Relaxed surfaces of YTi6S13Cl (R3)

Miller indices refer to the conventional cell with roughly a = 9.2 Å, c = 18.2 Å. A slab's termination, or an adsorbate's site, needn't be the most stable one. Unless it was free, the lattice is the bulk crystal's, which may come from another functional.

A (0001) slab (2 Cl, 26 S, 12 Ti and 2 Y atoms), relaxed in r2SCAN+rVV10 with the first 14 atoms held:
42
Lattice="9.2787 0 0 -4.6394 8.0356 0 0 0 24.4813" pbc="T T F"
Cl 4.639 2.679 10.442
S 2.243 0.48 10.529
S 7.742 1.702 10.529
S 1.283 3.784 10.453
S -2.004 5.032 10.453
S 3.934 5.854 10.529
S 0.721 7.255 10.453
S 1.974 0.362 14.006
S 7.979 1.528 14.006
S 4.639 2.679 14.021
S 1.445 3.728 13.953
S -2.133 4.92 13.953
S 3.966 6.145 14.006
S 0.688 7.423 13.953
S 0.69 2.066 7.649
S -3.195 6.406 7.649
S 2.506 7.6 7.649
S 3.965 0.786 7.699
S 6.616 3.041 7.699
S 3.338 4.209 7.699
S 0 5.357 7.719
Ti 6.034 1.07 8.971
Ti 2.549 2.275 8.971
Ti 5.335 4.69 8.971
Ti -0.736 3.509 9.114
Ti 1.968 5.644 9.114
Ti -1.233 6.918 9.114
Y 0 0 9.228
Ti 0.696 2.012 15.276
Ti -3.245 6.427 15.276
Ti 2.549 7.633 15.276
Ti 3.904 0.83 15.413
Ti 6.608 2.966 15.413
Ti 3.406 4.24 15.413
Y 0 5.357 15.533
Cl 0 0 16.747
S 5.922 1.105 16.757
S 2.636 2.354 16.757
S -0.706 3.175 16.832
S 5.36 4.576 16.757
S 2.242 5.837 16.832
S -1.536 7.059 16.832
